Relaxed point defects in KLiSi2Ge4P6 (Pm)

Each is one defect in a periodic cell, named by the atoms that it adds and removes. Nearby atoms may have rearranged, and its site needn't be the most stable one. Unless it was free, the lattice is the bulk crystal's, which may come from another functional.

Li in place of one P atom (Ge16K4Li5P23Si8, charge +3, atomic moments summing to 0.5 μB), relaxed in r2SCAN:
56
Lattice="8.5643 -7.2067 -0.0017 -8.5643 -7.2067 0.0017 7.1597 0 -10.47" pbc="T T T"
Si 5.791 -10.833 -9.915
Si 5.6 -7.194 -9.616
Si 5.56 -3.708 -9.565
K 1.971 -5.412 -9.49
K 10.421 -5.437 -9.368
K 1.959 -9.059 -9.341
Si 14.192 -7.609 -9.201
K 10.441 -8.979 -9.107
P 7.839 -10.795 -8.964
P -0.79 -7.178 -8.939
P 7.717 -7.18 -8.902
P 7.714 -3.621 -8.927
P 4.29 -10.944 -8.199
P 4.167 -7.201 -7.896
P 4.166 -3.619 -7.818
P 12.685 -7.123 -7.727
Ge 7.3 -9 -7.466
Ge -1.146 -9.03 -7.442
Ge -1.155 -5.355 -7.447
Ge 7.329 -5.393 -7.391
Ge 4.92 -9.138 -6.742
Ge 5.07 -12.482 -6.587
Ge 5.05 -1.816 -6.564
Ge 4.991 -5.415 -6.532
P 0.775 -8.949 -6.097
P 0.786 -5.271 -6.129
P 9.143 -8.851 -6.004
P 9.254 -5.354 -6.03
Si 0.537 -7.091 -4.797
Si 0.479 -10.734 -4.711
Li 4.493 -7.116 -4.678
Si 0.428 -3.495 -4.729
Si 8.851 -7.062 -4.612
Li 4.617 -10.829 -4.527
Li -3.987 -7.123 -4.401
Li 4.61 -3.722 -4.304
P -1.388 -7.059 -3.607
P -1.409 -10.687 -3.455
P -1.469 -3.473 -3.461
P 2.295 -7.112 -3.393
P 10.727 -7.133 -3.35
P 2.228 -3.477 -3.408
P 2.292 -10.662 -3.346
P 7.014 -7.004 -3.164
Ge -0.698 -8.824 -2.241
Ge -0.666 -5.305 -2.199
Ge 1.602 -12.481 -2.056
Ge 7.908 -8.92 -2.08
Li 4.523 -8.518 -2.093
Ge 1.851 -5.286 -1.903
Ge -0.879 -12.288 -1.787
Ge 1.78 -8.852 -1.835
Ge 1.849 -1.747 -1.819
P -2.166 -8.966 -0.442
P -2.197 -5.432 -0.419
P 6.355 -9.052 -0.286

Li in place of one P atom (Ge16K4Li5P23Si8, charge -1, atomic moments summing to 0.5 μB), relaxed in r2SCAN:
56
Lattice="8.5643 -7.2067 -0.0017 -8.5643 -7.2067 0.0017 7.1597 0 -10.47" pbc="T T T"
Si 5.676 -7.208 -9.626
Si 14.144 -7.208 -9.584
Si 5.623 -10.827 -9.545
Si 5.624 -3.588 -9.545
K 1.938 -9.003 -9.374
K 10.559 -9.042 -9.361
K 1.938 -5.412 -9.362
K 10.56 -5.377 -9.365
P 7.765 -10.829 -8.887
P -0.837 -7.208 -8.882
P 7.799 -7.208 -8.899
P 7.767 -3.586 -8.89
P 4.264 -10.763 -7.754
P 4.336 -7.208 -7.821
P 12.772 -7.208 -7.81
P 4.266 -3.654 -7.752
Ge -1.2 -9.004 -7.394
Ge 7.489 -9.019 -7.396
Ge -1.204 -5.412 -7.393
Ge 7.491 -5.396 -7.398
Ge 5.022 -12.615 -6.477
Ge 5.026 -1.8 -6.478
Ge 5.168 -8.965 -6.446
Ge 5.171 -5.451 -6.445
P 9.469 -9.04 -6.162
P 9.471 -5.374 -6.165
P 0.713 -8.966 -6.033
P 0.71 -5.448 -6.033
Li 2.94 -7.206 -5.726
Si 0.503 -10.851 -4.759
Si 8.948 -7.205 -4.815
Si 0.5 -3.564 -4.758
Si 0.324 -7.207 -4.655
Li 4.598 -10.801 -4.353
Li -4.041 -7.207 -4.388
Li 4.595 -3.605 -4.35
Li 6.47 -7.194 -4.06
P -1.437 -10.899 -3.56
P -1.443 -3.521 -3.562
P -1.568 -7.209 -3.45
P 10.764 -7.207 -3.453
P 2.233 -10.826 -3.362
P 2.134 -7.205 -3.359
P 2.228 -3.586 -3.359
Ge 7.779 -8.779 -2.273
Ge 7.794 -5.631 -2.263
Ge -0.732 -9.071 -2.203
Ge -0.737 -5.345 -2.202
Ge 1.734 -12.658 -1.896
Ge 1.769 -9.032 -1.866
Ge 1.763 -5.381 -1.863
Ge 1.719 -1.753 -1.897
P -2.169 -9.031 -0.326
P 6.396 -9.028 -0.331
P -2.171 -5.385 -0.325
P 6.397 -5.387 -0.332

Ge in place of one K atom (Ge17K3Li4P24Si8, charge +1), loosely relaxed in r2SCAN:
56
Lattice="8.5643 -7.2067 -0.0017 -8.5643 -7.2067 0.0017 7.1597 0 -10.47" pbc="T T T"
Ge 0.8 -5.408 -9.882
Si 5.518 -10.827 -9.668
Si 14.085 -7.195 -9.671
Si 5.6 -7.197 -9.603
Si 5.598 -3.616 -9.603
K 10.471 -5.404 -9.388
K 10.515 -9.25 -9.347
K 1.953 -8.768 -9.347
P 7.65 -10.938 -8.922
P 7.761 -7.209 -8.943
P -0.913 -7.087 -8.92
P 7.759 -3.603 -8.945
P 4.161 -10.799 -7.894
P 12.725 -7.223 -7.898
P 4.238 -7.198 -7.822
P 4.234 -3.616 -7.823
Ge 7.425 -9.003 -7.453
Ge -1.141 -9.019 -7.449
Ge 7.395 -5.406 -7.43
Ge -1.311 -5.409 -7.283
Ge 5.051 -9.039 -6.566
Ge 5.048 -1.775 -6.567
Ge 4.846 -12.615 -6.53
Ge 5.063 -5.406 -6.521
P 0.798 -9.002 -6.115
P 9.362 -9.017 -6.116
P 0.735 -5.408 -6.125
P 9.351 -5.407 -6.116
Si 0.497 -10.812 -4.766
Si 0.494 -7.202 -4.752
Si 9.062 -7.208 -4.766
Si 0.496 -3.612 -4.753
Li 4.576 -7.183 -4.452
Li 4.574 -3.624 -4.459
Li 4.626 -10.796 -4.345
Li -3.94 -7.223 -4.342
P -1.465 -10.765 -3.614
P 7.099 -7.255 -3.616
P -1.425 -7.186 -3.54
P -1.424 -3.625 -3.543
P 2.258 -7.222 -3.385
P 2.259 -3.594 -3.385
P 2.232 -10.812 -3.315
P 10.794 -7.209 -3.313
Ge 7.684 -5.407 -2.311
Ge -0.714 -8.998 -2.218
Ge 7.852 -9.021 -2.219
Ge -0.664 -5.405 -2.177
Ge 1.553 -12.612 -1.957
Ge 1.852 -5.408 -1.884
Ge 1.777 -8.981 -1.843
Ge 1.778 -1.836 -1.841
P -2.204 -8.994 -0.394
P 6.36 -9.027 -0.397
P -2.201 -5.407 -0.382
P 6.282 -5.407 -0.441

Ge in place of one K atom (Ge17K3Li4P24Si8, charge +3), relaxed in r2SCAN:
56
Lattice="8.5643 -7.2067 -0.0017 -8.5643 -7.2067 0.0017 7.1597 0 -10.47" pbc="T T T"
Si 5.539 -7.162 -9.674
Si 5.538 -3.651 -9.674
Si 5.555 -10.781 -9.641
Si 14.118 -7.239 -9.645
K 10.488 -9.207 -9.444
K 1.924 -8.809 -9.441
K 10.441 -5.405 -9.418
P 7.698 -10.8 -8.966
P -0.868 -7.219 -8.966
P 7.672 -7.215 -8.953
P 7.67 -3.595 -8.952
Ge 2.359 -5.406 -8.159
P 4.134 -10.808 -7.902
P 12.698 -7.212 -7.906
P 4.247 -7.109 -7.78
P 4.248 -3.707 -7.778
Ge -1.279 -9.011 -7.451
Ge 7.288 -9.005 -7.453
Ge -1.249 -5.407 -7.52
Ge 7.431 -5.405 -7.462
Ge 4.966 -12.614 -6.591
Ge 4.919 -9.056 -6.522
Ge 4.916 -1.755 -6.521
Ge 5.197 -5.41 -6.394
P 0.719 -9.036 -6.174
P 9.286 -8.985 -6.175
P 0.706 -5.406 -6.17
P 9.367 -5.407 -6.126
Si 0.463 -10.817 -4.793
Si 0.5 -7.252 -4.795
Si 9.026 -7.204 -4.794
Si 0.5 -3.562 -4.794
Li 4.63 -10.902 -4.402
Li 4.548 -7.298 -4.372
Li -3.933 -7.119 -4.399
Li 4.55 -3.517 -4.373
P -1.491 -10.767 -3.614
P 7.071 -7.255 -3.617
P -1.45 -7.187 -3.631
P -1.451 -3.632 -3.631
P 2.27 -10.745 -3.386
P 2.234 -7.2 -3.407
P 2.235 -3.613 -3.408
P 2.27 -0.07 -3.387
Ge 1.471 -12.615 -2.311
Ge 7.786 -9.052 -2.252
Ge -0.721 -5.409 -2.251
Ge 7.571 -5.409 -2.291
Ge -0.776 -8.972 -2.247
Ge 1.709 -8.945 -1.89
Ge 1.776 -5.407 -1.899
Ge 1.706 -1.869 -1.892
P -2.285 -5.407 -0.465
P -2.258 -8.987 -0.413
P 6.304 -9.033 -0.416
P 6.298 -5.406 -0.368

Ge in place of one K atom (Ge17K3Li4P24Si8, charge -1), relaxed in r2SCAN:
56
Lattice="8.5643 -7.2067 -0.0017 -8.5643 -7.2067 0.0017 7.1597 0 -10.47" pbc="T T T"
Ge 0.654 -5.42 -10.039
Si 14.156 -7.199 -9.656
Si 5.599 -10.834 -9.649
Si 5.58 -7.197 -9.567
Si 5.574 -3.63 -9.566
K 10.488 -9.245 -9.301
K 1.932 -8.772 -9.314
K 10.461 -5.402 -9.323
P 7.752 -10.926 -9.011
P -0.82 -7.117 -9.008
P 7.715 -7.203 -8.861
P 7.712 -3.62 -8.865
P 4.214 -10.816 -7.881
P 12.778 -7.214 -7.885
P 4.18 -7.193 -7.804
P 4.176 -3.628 -7.803
Ge -1.237 -9.019 -7.442
Ge 7.323 -9.012 -7.442
Ge -1.194 -5.416 -7.411
Ge 7.328 -5.412 -7.386
Ge 4.999 -12.619 -6.557
Ge 5.005 -9.005 -6.514
Ge 4.997 -5.411 -6.494
Ge 5.007 -1.814 -6.518
P 0.718 -9.008 -6.118
P 9.279 -9.03 -6.118
P 0.757 -5.417 -6.103
P 9.293 -5.415 -6.1
Si 0.46 -10.798 -4.775
Si 9.022 -7.24 -4.78
Si 0.478 -7.214 -4.748
Si 0.474 -3.619 -4.75
Li 4.531 -3.584 -4.456
Li 4.611 -10.791 -4.433
Li -3.947 -7.228 -4.43
Li 4.542 -7.222 -4.435
P -1.479 -10.778 -3.58
P 7.082 -7.261 -3.584
P -1.433 -7.201 -3.515
P -1.437 -3.634 -3.516
P 2.24 -10.786 -3.404
P 10.801 -7.257 -3.407
P 2.235 -7.224 -3.366
P 2.231 -3.611 -3.37
Ge 7.743 -5.417 -2.291
Ge -0.71 -9.012 -2.192
Ge 7.85 -9.028 -2.196
Ge 1.639 -12.626 -2.051
Ge -0.685 -5.417 -2.147
Ge 1.796 -9.014 -1.852
Ge 1.829 -5.416 -1.862
Ge 1.793 -1.823 -1.855
P -2.187 -9.001 -0.357
P 6.372 -9.035 -0.362
P -2.221 -5.415 -0.353
P 6.313 -5.412 -0.423

Ge in place of one K atom (Ge17K3Li4P24Si8, charge +2, atomic moments summing to 0.5 μB), relaxed in r2SCAN:
56
Lattice="8.5643 -7.2067 -0.0017 -8.5643 -7.2067 0.0017 7.1597 0 -10.47" pbc="T T T"
Si 5.538 -10.789 -9.651
Si 5.531 -7.164 -9.681
Si 14.101 -7.23 -9.654
Si 5.531 -3.649 -9.68
K 10.472 -9.225 -9.453
K 1.907 -8.795 -9.449
K 10.428 -5.407 -9.432
P 7.674 -10.794 -8.961
P -0.891 -7.224 -8.961
P 7.654 -7.208 -8.945
P 7.655 -3.603 -8.944
Ge 2.341 -5.406 -8.181
P 4.117 -10.807 -7.908
P 12.68 -7.214 -7.911
P 4.23 -7.105 -7.788
P 4.231 -3.708 -7.785
Ge -1.27 -5.406 -7.52
Ge -1.299 -9.014 -7.448
Ge 7.266 -9.003 -7.448
Ge 7.412 -5.406 -7.444
Ge 4.942 -12.615 -6.589
Ge 4.898 -9.054 -6.524
Ge 4.899 -1.758 -6.522
Ge 5.171 -5.408 -6.391
P 0.702 -9.034 -6.185
P 9.267 -8.986 -6.187
P 0.692 -5.406 -6.181
P 9.361 -5.407 -6.139
Si 0.469 -10.817 -4.797
Si 0.496 -7.255 -4.808
Si 9.034 -7.203 -4.798
Si 0.497 -3.558 -4.807
Li 4.602 -10.895 -4.39
Li -3.963 -7.126 -4.386
Li 4.579 -7.293 -4.349
Li 4.578 -3.521 -4.349
P -1.463 -10.788 -3.594
P -1.448 -7.196 -3.631
P 7.101 -7.231 -3.595
P -1.448 -3.623 -3.632
P 2.243 -10.755 -3.405
P 10.807 -7.268 -3.405
P 2.234 -7.202 -3.435
P 2.234 -3.613 -3.433
Ge 7.828 -9.044 -2.253
Ge -0.714 -5.41 -2.266
Ge 7.689 -5.406 -2.252
Ge -0.733 -8.979 -2.249
Ge 1.606 -12.614 -2.116
Ge 1.761 -8.953 -1.897
Ge 1.788 -5.409 -1.928
Ge 1.758 -1.863 -1.894
P -2.279 -5.406 -0.476
P -2.254 -8.987 -0.428
P 6.311 -9.033 -0.429
P 6.291 -5.406 -0.393

Ge in place of one K atom (Ge17K3Li4P24Si8, charge -2, atomic moments summing to 0.4 μB), loosely relaxed in r2SCAN:
56
Lattice="8.5643 -7.2067 -0.0017 -8.5643 -7.2067 0.0017 7.1597 0 -10.47" pbc="T T T"
Si 5.547 -10.812 -9.603
Si 5.518 -7.224 -9.601
Si 14.109 -7.213 -9.609
Si 5.505 -3.597 -9.601
K 10.433 -9.28 -9.378
K 1.872 -8.698 -9.383
K 10.42 -5.393 -9.35
P 7.672 -10.818 -8.898
P -0.898 -7.208 -8.894
P 7.666 -7.221 -8.876
P 7.656 -3.593 -8.88
P 4.132 -10.799 -7.857
P 12.689 -7.217 -7.867
P 4.126 -7.184 -7.836
P 4.11 -3.64 -7.84
Ge -1.289 -8.998 -7.386
Ge 7.289 -9.026 -7.387
Ge -1.257 -5.409 -7.422
Ge 7.288 -5.407 -7.399
Ge 4.941 -12.617 -6.55
Ge 4.935 -8.997 -6.523
Ge 4.946 -5.409 -6.509
Ge 4.916 -1.818 -6.532
P 0.698 -9.004 -6.11
P 9.273 -9.023 -6.106
P 0.694 -5.41 -6.122
P 9.26 -5.408 -6.109
Si 0.471 -10.809 -4.751
Si 0.436 -7.204 -4.767
Si 9.037 -7.213 -4.751
Si 0.441 -3.618 -4.764
Li 4.597 -10.803 -4.421
Li -3.969 -7.22 -4.423
Li 4.579 -7.224 -4.402
Li 4.578 -3.59 -4.403
P -1.445 -10.799 -3.531
P -1.474 -7.223 -3.541
P 7.121 -7.223 -3.532
P -1.472 -3.596 -3.542
P 2.26 -10.8 -3.403
P 2.197 -7.202 -3.395
P 10.825 -7.226 -3.401
P 2.199 -3.619 -3.39
Ge -0.711 -9.009 -2.19
Ge 7.85 -9.016 -2.193
Ge -0.766 -5.41 -2.209
Ge 7.913 -5.406 -2.186
Ge 1.947 -12.616 -1.875
Ge 1.807 -9.002 -1.885
Ge 1.758 -5.413 -1.877
Ge 1.804 -1.818 -1.883
P -2.239 -9.027 -0.381
P 6.319 -9 -0.387
P -2.285 -5.411 -0.366
P 6.359 -5.408 -0.385
Ge -4.704 -5.353 -0.023

Ge in place of one Li atom (Ge17K4Li3P24Si8, charge +1), loosely relaxed in r2SCAN:
56
Lattice="8.5643 -7.2067 -0.0017 -8.5643 -7.2067 0.0017 7.1597 0 -10.47" pbc="T T T"
Si 5.565 -3.558 -9.675
Si 5.527 -10.751 -9.574
Si 5.531 -7.168 -9.591
Si 14.117 -7.144 -9.65
K 1.876 -8.966 -9.399
K 10.431 -5.391 -9.366
K 1.852 -5.333 -9.362
K 10.425 -8.961 -9.338
P 7.689 -3.585 -8.962
P -0.886 -7.133 -8.94
P 7.632 -10.731 -8.82
P 7.638 -7.186 -8.836
P 12.713 -7.166 -7.894
P 4.152 -3.568 -7.944
P 4.088 -10.792 -7.817
P 4.09 -7.119 -7.848
Ge -1.271 -8.973 -7.505
Ge -1.286 -5.372 -7.397
Ge 7.274 -5.339 -7.406
Ge 7.263 -8.951 -7.309
Ge 4.84 -8.934 -6.561
Ge 4.948 -1.798 -6.613
Ge 4.923 -12.609 -6.515
Ge 4.904 -5.321 -6.522
P 0.695 -8.964 -6.224
P 0.708 -5.366 -6.153
P 9.279 -5.356 -6.161
P 9.271 -8.959 -6.116
Si 0.467 -10.74 -4.853
Si 0.426 -7.194 -4.861
Si 9.059 -7.143 -4.769
Si 0.49 -3.569 -4.779
Li -3.968 -7.557 -4.42
Li 4.636 -3.797 -4.354
Li 4.683 -11.676 -3.973
Ge 4.159 -8.727 -3.914
P -1.406 -10.759 -3.57
P -1.435 -7.164 -3.561
P 7.145 -7.14 -3.566
P 2.25 -10.668 -3.48
P 2.188 -7.23 -3.475
P -1.396 -3.58 -3.531
P 2.289 -14.357 -3.435
P 2.274 -3.539 -3.445
Ge -0.655 -12.548 -2.225
Ge -0.741 -8.965 -2.205
Ge 7.889 -8.94 -2.229
Ge -0.62 -5.389 -2.212
Ge 1.904 -12.543 -1.934
Ge 1.749 -8.954 -1.864
Ge 1.939 -5.361 -1.95
Ge 1.832 -1.747 -1.917
P -2.238 -8.964 -0.374
P 6.362 -8.948 -0.435
P -2.179 -5.382 -0.432
P 6.374 -5.327 -0.415

Ge in place of one Li atom (Ge17K4Li3P24Si8, charge +3), relaxed in r2SCAN:
56
Lattice="8.5643 -7.2067 -0.0017 -8.5643 -7.2067 0.0017 7.1597 0 -10.47" pbc="T T T"
Si 5.591 -7.215 -9.708
Si 5.523 -10.795 -9.552
Si 14.102 -7.212 -9.59
Si 5.522 -3.633 -9.551
K 1.857 -9.089 -9.486
K 1.859 -5.335 -9.487
K 10.432 -8.983 -9.294
K 10.431 -5.438 -9.292
P 7.653 -10.809 -8.866
P -0.875 -7.216 -8.936
P 7.678 -7.213 -8.893
P 7.652 -3.62 -8.867
P 4.065 -7.214 -8.047
P 12.733 -7.213 -7.804
P 4.11 -10.83 -7.735
P 4.109 -3.597 -7.734
Ge -1.228 -8.993 -7.409
Ge 7.355 -8.998 -7.41
Ge -1.224 -5.437 -7.409
Ge 7.354 -5.43 -7.409
Ge 4.972 -8.896 -6.717
Ge 4.97 -5.532 -6.716
Ge 5.017 -12.657 -6.475
Ge 5.013 -1.77 -6.474
P 0.769 -9.042 -6.168
P 0.773 -5.389 -6.168
P 9.245 -8.992 -6.08
P 9.244 -5.437 -6.081
Si 0.569 -7.215 -4.852
Si 0.455 -10.81 -4.774
Si 0.457 -3.62 -4.775
Ge 4.606 -7.215 -4.729
Si 8.918 -7.214 -4.734
Li 4.587 -11.192 -4.251
Li -4.025 -7.212 -4.316
Li 4.586 -3.23 -4.251
P -1.466 -10.749 -3.566
P -1.464 -3.682 -3.566
P -1.293 -7.214 -3.549
P 6.923 -7.215 -3.494
P 2.225 -10.89 -3.427
P 2.378 -7.214 -3.446
P 2.225 -3.541 -3.427
P 10.642 -7.216 -3.339
Ge 7.682 -9.081 -2.185
Ge -0.581 -9.021 -2.21
Ge -0.577 -5.408 -2.209
Ge 7.683 -5.349 -2.185
Ge 1.618 -12.601 -1.871
Ge 1.97 -9.088 -1.909
Ge 1.973 -5.341 -1.906
Ge 1.618 -1.831 -1.871
P -2.16 -9.024 -0.429
P -2.157 -5.405 -0.428
P 6.25 -9.041 -0.31
P 6.248 -5.386 -0.312

Ge in place of one Li atom (Ge17K4Li3P24Si8, charge -1), relaxed in r2SCAN:
56
Lattice="8.5643 -7.2067 -0.0017 -8.5643 -7.2067 0.0017 7.1597 0 -10.47" pbc="T T T"
Si 5.527 -10.798 -9.617
Si 5.516 -7.166 -9.603
Si 14.104 -7.2 -9.64
Si 5.5 -3.587 -9.6
K 10.434 -8.984 -9.398
K 1.842 -5.386 -9.381
K 10.384 -5.395 -9.361
K 1.825 -9.022 -9.321
P 7.648 -10.79 -8.89
P -0.912 -7.208 -8.892
P 7.634 -7.169 -8.855
P 7.611 -3.644 -8.829
P 4.116 -10.824 -7.874
P 4.086 -7.169 -7.874
P 12.685 -7.187 -7.901
P 4.079 -3.617 -7.911
Ge -1.34 -9.014 -7.402
Ge 7.278 -8.983 -7.397
Ge -1.295 -5.397 -7.411
Ge 7.195 -5.429 -7.288
Ge 4.906 -8.951 -6.597
Ge 4.841 -1.825 -6.589
Ge 4.909 -12.609 -6.533
Ge 4.829 -5.525 -6.291
P 9.273 -9.005 -6.151
P 0.645 -9.011 -6.143
P 0.683 -5.409 -6.145
P 9.265 -5.395 -6.143
Si 0.458 -10.814 -4.776
Si 0.405 -7.21 -4.804
Si 9.119 -7.196 -4.78
Si 0.493 -3.599 -4.786
Li -3.929 -7.222 -4.424
Li 4.623 -3.604 -4.414
Ge 4.712 -7.841 -4.293
Li 4.655 -10.627 -4.191
P 7.226 -7.241 -3.561
P -1.449 -10.816 -3.548
P -1.462 -7.195 -3.527
P 2.205 -7.236 -3.499
P -1.378 -3.591 -3.523
P 2.284 -3.613 -3.457
P 2.237 -10.817 -3.437
P 10.879 -7.208 -3.417
Ge -0.7 -9.007 -2.196
Ge -0.651 -5.406 -2.199
Ge 7.88 -5.414 -2.222
Ge -0.602 -1.798 -2.185
Ge 1.891 -5.433 -1.963
Ge 1.834 -12.611 -1.921
Ge 1.83 -9.001 -1.949
Ge 1.904 -1.827 -1.919
P -2.235 -8.979 -0.379
P 6.391 -9.002 -0.429
P -2.204 -5.384 -0.422
P 6.347 -5.392 -0.417

Ge in place of one Li atom (Ge17K4Li3P24Si8, charge -3), loosely relaxed in r2SCAN:
56
Lattice="8.5643 -7.2067 -0.0017 -8.5643 -7.2067 0.0017 7.1597 0 -10.47" pbc="T T T"
Si 14.086 -7.209 -9.731
Si 5.495 -10.83 -9.644
Si 5.501 -7.209 -9.563
Si 5.487 -3.585 -9.645
K 10.376 -9.018 -9.479
K 10.378 -5.395 -9.479
K 1.819 -8.991 -9.297
K 1.822 -5.43 -9.295
P 7.604 -10.778 -8.857
P -0.947 -7.211 -8.919
P 7.597 -3.644 -8.856
P 7.626 -7.207 -8.842
P 12.621 -7.205 -8.061
P 4.054 -10.823 -7.992
P 4.051 -3.593 -7.995
P 4.131 -7.211 -7.766
Ge 7.174 -12.61 -7.427
Ge 7.169 -1.811 -7.428
Ge 7.223 -8.976 -7.306
Ge 7.222 -5.443 -7.299
Ge 4.747 -1.797 -6.652
Ge 4.754 -12.62 -6.649
Ge 4.872 -8.968 -6.33
Ge 4.878 -5.473 -6.309
P 0.606 -8.988 -6.169
P 9.32 -9.024 -6.183
P 0.61 -5.424 -6.168
P 9.324 -5.386 -6.183
Si 0.507 -10.804 -4.813
Si 0.345 -7.206 -4.813
Si 9.228 -7.205 -4.818
Si 0.502 -3.606 -4.815
Li -3.909 -7.212 -4.543
Ge 4.953 -7.191 -3.965
Li 4.692 -9.867 -3.912
Li 4.694 -4.503 -3.922
P -1.378 -10.856 -3.563
P -1.534 -7.207 -3.556
P 2.172 -7.202 -3.563
P 7.346 -7.202 -3.6
P -1.384 -3.555 -3.566
P 2.308 -10.759 -3.496
P 2.3 -3.654 -3.495
P -6.142 -7.205 -3.448
Ge -0.525 -12.619 -2.233
Ge -0.731 -9.004 -2.226
Ge -0.734 -5.408 -2.227
Ge -0.532 -1.791 -2.237
Ge 1.98 -12.561 -1.966
Ge 1.801 -8.957 -2.014
Ge 1.799 -5.452 -2.008
Ge 1.97 -1.85 -1.968
P 6.42 -9.025 -0.523
P 6.424 -5.389 -0.521
P -2.242 -9.001 -0.402
P -2.243 -5.418 -0.401

Ge in place of one Li atom (Ge17K4Li3P24Si8, charge -2, atomic moments summing to 0.4 μB), loosely relaxed in r2SCAN:
56
Lattice="8.5643 -7.2067 -0.0017 -8.5643 -7.2067 0.0017 7.1597 0 -10.47" pbc="T T T"
Si 5.532 -10.831 -9.662
Si 14.109 -7.214 -9.707
Si 5.521 -7.218 -9.595
Si 5.524 -3.604 -9.641
K 10.419 -5.418 -9.477
K 10.418 -9.045 -9.448
K 1.841 -9 -9.331
K 1.844 -5.431 -9.308
P 7.645 -10.799 -8.898
P -0.918 -7.215 -8.921
P 7.654 -7.215 -8.885
P 7.646 -3.631 -8.898
P 4.093 -10.838 -7.978
P 12.661 -7.222 -8.017
P 4.112 -3.615 -7.922
P 4.144 -7.227 -7.809
Ge 7.207 -12.613 -7.437
Ge 7.252 -9.006 -7.374
Ge 7.264 -5.424 -7.373
Ge 7.223 -1.814 -7.435
Ge 4.806 -12.635 -6.61
Ge 4.832 -1.79 -6.592
Ge 4.869 -9.063 -6.467
Ge 4.893 -5.425 -6.44
P 0.643 -8.991 -6.163
P 9.297 -9.018 -6.178
P 0.627 -5.416 -6.163
P 9.311 -5.393 -6.184
Si 0.497 -10.806 -4.809
Si 0.362 -7.203 -4.81
Si 9.172 -7.203 -4.809
Si 0.472 -3.602 -4.808
Li -3.926 -7.201 -4.466
Li 4.654 -9.807 -3.989
Li 4.66 -4.474 -3.944
Ge 4.725 -7.127 -3.801
P -1.397 -10.842 -3.572
P -1.522 -7.206 -3.561
P 7.288 -7.186 -3.583
P -1.432 -3.561 -3.583
P 2.292 -10.756 -3.488
P 2.136 -7.189 -3.479
P 2.261 -3.634 -3.481
P -6.196 -7.208 -3.439
Ge -0.55 -12.606 -2.235
Ge -0.726 -9.007 -2.233
Ge -0.748 -5.393 -2.232
Ge -0.588 -1.795 -2.25
Ge 1.962 -12.563 -1.96
Ge 1.793 -8.979 -1.968
Ge 1.773 -5.412 -1.964
Ge 1.925 -1.833 -1.952
P 6.403 -9.023 -0.49
P 6.418 -5.407 -0.501
P -2.237 -9.012 -0.415
P -2.252 -5.419 -0.399

Ge in place of one Si atom (Ge17K4Li4P24Si7, charge -2), loosely relaxed in r2SCAN:
56
Lattice="8.5643 -7.2067 -0.0017 -8.5643 -7.2067 0.0017 7.1597 0 -10.47" pbc="T T T"
Ge 6.422 -7.207 -10.451
Si 5.572 -10.807 -9.652
Si 14.18 -7.208 -9.666
Si 5.572 -3.608 -9.65
K 10.462 -9.031 -9.372
K 10.463 -5.385 -9.373
K 1.935 -8.971 -9.326
K 1.935 -5.445 -9.326
P 7.688 -10.799 -8.888
P -0.845 -7.208 -8.881
P 7.688 -3.617 -8.887
P 7.909 -7.208 -8.639
P 4.279 -7.208 -7.965
P 4.164 -10.816 -7.882
P 12.753 -7.207 -7.925
P 4.164 -3.598 -7.88
Ge -1.25 -9.022 -7.409
Ge -1.25 -5.393 -7.409
Ge 7.265 -9.02 -7.32
Ge 7.266 -5.395 -7.319
Ge 4.947 -12.625 -6.562
Ge 4.947 -1.789 -6.561
Ge 4.834 -8.958 -6.55
Ge 4.834 -5.458 -6.549
P 0.712 -9.01 -6.115
P 9.323 -9.024 -6.138
P 0.712 -5.405 -6.115
P 9.324 -5.391 -6.138
Si 0.504 -10.83 -4.767
Si 0.43 -7.208 -4.766
Si 9.071 -7.208 -4.803
Si 0.503 -3.586 -4.767
Li 4.567 -10.73 -4.466
Li -3.993 -7.207 -4.451
Li 4.46 -7.208 -4.483
Li 4.568 -3.685 -4.465
P -1.463 -10.867 -3.652
P -1.463 -3.549 -3.652
P -1.513 -7.207 -3.594
P 7.121 -7.208 -3.605
P 2.237 -10.792 -3.366
P 10.807 -7.209 -3.405
P 2.237 -3.624 -3.367
P 2.153 -7.207 -3.349
Ge -0.811 -9.061 -2.27
Ge 7.847 -9.004 -2.26
Ge -0.81 -5.355 -2.269
Ge 7.848 -5.411 -2.26
Ge 1.791 -12.618 -1.894
Ge 1.664 -8.997 -1.854
Ge 1.665 -5.417 -1.853
Ge 1.79 -1.799 -1.894
P -2.242 -9.07 -0.413
P 6.377 -9.001 -0.411
P 6.377 -5.415 -0.411
P -2.242 -5.346 -0.412

Ge in place of one P atom (Ge17K4Li4P23Si8, charge +1), loosely relaxed in r2SCAN:
56
Lattice="8.5643 -7.2067 -0.0017 -8.5643 -7.2067 0.0017 7.1597 0 -10.47" pbc="T T T"
Si 5.592 -10.797 -9.563
Si 5.607 -7.207 -9.55
Si 14.137 -7.207 -9.619
Si 5.592 -3.617 -9.563
K 1.915 -9.009 -9.351
K 1.915 -5.405 -9.351
K 10.491 -9.014 -9.336
K 10.491 -5.399 -9.336
P 7.736 -10.822 -8.889
P -0.849 -7.207 -8.913
P 7.751 -7.207 -8.872
P 7.736 -3.592 -8.889
P 12.742 -7.207 -7.862
P 4.2 -10.8 -7.805
P 4.234 -7.207 -7.759
P 4.2 -3.614 -7.805
Ge -1.216 -9.001 -7.404
Ge 7.418 -9.02 -7.388
Ge -1.216 -5.413 -7.404
Ge 7.418 -5.394 -7.388
Ge 4.992 -12.634 -6.529
Ge 5.094 -9.029 -6.493
Ge 5.093 -5.384 -6.493
Ge 4.991 -1.78 -6.529
P 0.731 -8.987 -6.091
P 9.378 -9.033 -6.095
P 0.732 -5.427 -6.091
P 9.378 -5.381 -6.095
Si 9.036 -7.207 -4.755
Si 0.452 -10.793 -4.749
Si 0.414 -7.207 -4.719
Li 4.195 -7.207 -4.715
Si 0.452 -3.621 -4.749
Li 4.557 -10.831 -4.381
Li -3.963 -7.206 -4.379
Li 4.556 -3.582 -4.381
Ge 6.828 -7.207 -3.724
P -1.502 -10.723 -3.571
P -1.502 -3.689 -3.571
P -1.503 -7.206 -3.501
P 2.206 -10.792 -3.35
P 2.165 -7.207 -3.336
P 10.804 -7.207 -3.34
P 2.206 -3.623 -3.35
Ge 7.572 -9.019 -2.295
Ge 7.57 -5.394 -2.295
Ge -0.748 -8.99 -2.175
Ge -0.748 -5.422 -2.174
Ge 1.493 -12.591 -2
Ge 1.495 -1.824 -1.999
Ge 1.743 -9 -1.831
Ge 1.743 -5.414 -1.83
P -2.211 -8.997 -0.321
P 6.318 -9.042 -0.324
P -2.211 -5.417 -0.321
P 6.318 -5.372 -0.324
